Relaxed crystal structures

Sc3SeBr7 (P3m1), relaxed in r2SCAN+rVV10:
{"group": "P3m1", "cell": {"a": 7.652, "c": 6.219}, "sites": [["Sc", "3d", 0.1606, 0.8394, 0], ["Se", "1a", 0, 0, 0.2397], ["Br", "1b", "1/3", "2/3", 0.7443], ["Br", "3d", 0.4964, 0.5036, 0.2318], ["Br", "3d", 0.8361, 0.1639, 0.7498]]}

WSeBr4 (P-1), relaxed in r2SCAN+rVV10:
{"group": "P-1", "cell": {"a": 6.557, "b": 7.495, "c": 8.141, "alpha": 77.44, "beta": 104.36, "gamma": 110.52}, "sites": [["W", "2i", 0.1432, 0.8151, 0.2184], ["Se", "2i", 0.381, 0.6486, 0.2982], ["Br", "2i", 0.1884, 0.9351, 0.9138], ["Br", "2i", -0.0049, 0.7644, 0.4782], ["Br", "2i", 0.3827, 0.1336, 0.2866], ["Br", "2i", 0.8009, 0.5712, 0.1072]]}

WSeBr3 (C2/m), relaxed in r2SCAN+rVV10:
{"group": "C2/m", "cell": {"a": 12.775, "b": 7.01, "c": 5.991, "beta": 85.05}, "sites": [["W", "4g", 0, 0.2025, 0], ["Se", "4i", 0.077, 0, 0.2692], ["Br", "4i", 0.0727, 0.5, 0.2298], ["Br", "8j", 0.8372, 0.2492, 0.2398]]}

MoSeBr3 (C2/m), relaxed in r2SCAN+rVV10:
{"group": "C2/m", "cell": {"a": 12.775, "b": 7.008, "c": 5.885, "beta": 85.35}, "sites": [["Mo", "4g", 0, 0.2042, 0], ["Se", "4i", 0.0728, 0, 0.2786], ["Br", "4i", 0.0731, 0.5, 0.2366], ["Br", "8j", 0.8354, 0.2477, 0.2379]]}

MoSeBr3 (C2/m), relaxed in r2SCAN+rVV10:
{"group": "C2/m", "cell": {"a": 11.731, "b": 7.057, "c": 6.394, "beta": 85.56}, "sites": [["Mo", "4g", 0, 0.2002, 0], ["Se", "4i", 0.1335, 0, 0.1592], ["Br", "4i", 0.1234, 0.5, 0.1418], ["Br", "8j", 0.1192, 0.2481, 0.6726]]}

WSeBr3 (C2/m), relaxed in r2SCAN+rVV10:
{"group": "C2/m", "cell": {"a": 11.948, "b": 7.042, "c": 6.399, "beta": 85.65}, "sites": [["W", "4g", 0, 0.2002, 0], ["Se", "4i", 0.1307, 0, 0.1648], ["Br", "4i", 0.1179, 0.5, 0.1444], ["Br", "8j", 0.1203, 0.2492, 0.6778]]}

W3Se2Br12 (C2/m), relaxed in r2SCAN+rVV10:
{"group": "C2/m", "cell": {"a": 11.827, "b": 7.065, "c": 12.113, "beta": 76.15}, "sites": [["W", "4g", 0, 0.1997, 0], ["W", "2c", 0, 0, 0.5], ["Se", "4i", 0.1178, 0, 0.0884], ["Br", "4i", 0.1059, 0.5, 0.0779], ["Br", "8j", 0.8502, 0.2489, 0.1754], ["Br", "4i", 0.1993, 0, 0.5295], ["Br", "8j", 0.9438, 0.246, 0.6458]]}

NbSeBr2 (C2/m), relaxed in r2SCAN+rVV10:
{"group": "C2/m", "cell": {"a": 6.359, "b": 11.129, "c": 6.517, "beta": 105.27}, "sites": [["Nb", "4g", 0, 0.1287, 0], ["Se", "4i", 0.2397, 0, 0.2667], ["Br", "8j", 0.2421, 0.324, 0.2334]]}

W3Se2Br12 (C2/m), relaxed in r2SCAN+rVV10:
{"group": "C2/m", "cell": {"a": 12.683, "b": 7.043, "c": 12.192, "beta": 77.77}, "sites": [["W", "4g", 0, 0.2016, 0], ["W", "2c", 0, 0, 0.5], ["Se", "4i", 0.0661, 0, 0.1304], ["Br", "4i", 0.0577, 0.5, 0.1174], ["Br", "8j", 0.8228, 0.2502, 0.1219], ["Br", "4i", 0.1218, 0, 0.6325], ["Br", "8j", 0.8891, 0.2455, 0.6123]]}

ReSeBr3 (C2/m), relaxed in r2SCAN+rVV10:
{"group": "C2/m", "cell": {"a": 12.933, "b": 6.8, "c": 5.763, "beta": 84.23}, "sites": [["Re", "4g", 0, 0.198, 0], ["Se", "4i", 0.0719, 0, 0.291], ["Br", "4i", 0.0681, 0.5, 0.2344], ["Br", "8j", 0.8341, 0.2408, 0.2402]]}

ReSeBr3 (C2/m), relaxed in r2SCAN+rVV10:
{"group": "C2/m", "cell": {"a": 11.879, "b": 6.834, "c": 6.295, "beta": 86.3}, "sites": [["Re", "4g", 0, 0.196, 0], ["Se", "4i", 0.133, 0, 0.1714], ["Br", "4i", 0.116, 0.5, 0.148], ["Br", "8j", 0.1214, 0.2423, 0.6741]]}

W3Se2Br12 (P-1), relaxed in r2SCAN+rVV10:
{"group": "P-1", "cell": {"a": 6.489, "b": 7.33, "c": 10.626, "alpha": 87.76, "beta": 97.96, "gamma": 106.94}, "sites": [["W", "1a", 0, 0, 0], ["W", "2i", 0.1466, 0.8006, 0.2695], ["Se", "2i", 0.2803, 0.8224, 0.069], ["Br", "2i", 0.8528, 0.9793, 0.2127], ["Br", "2i", 0.4072, 0.6261, 0.3503], ["Br", "2i", 1.0301, 0.7551, 0.4904], ["Br", "2i", 0.2674, 0.2999, 0.0663], ["Br", "2i", 0.3915, 0.1079, 0.3472], ["Br", "2i", 0.852, 0.5055, 0.2136]]}
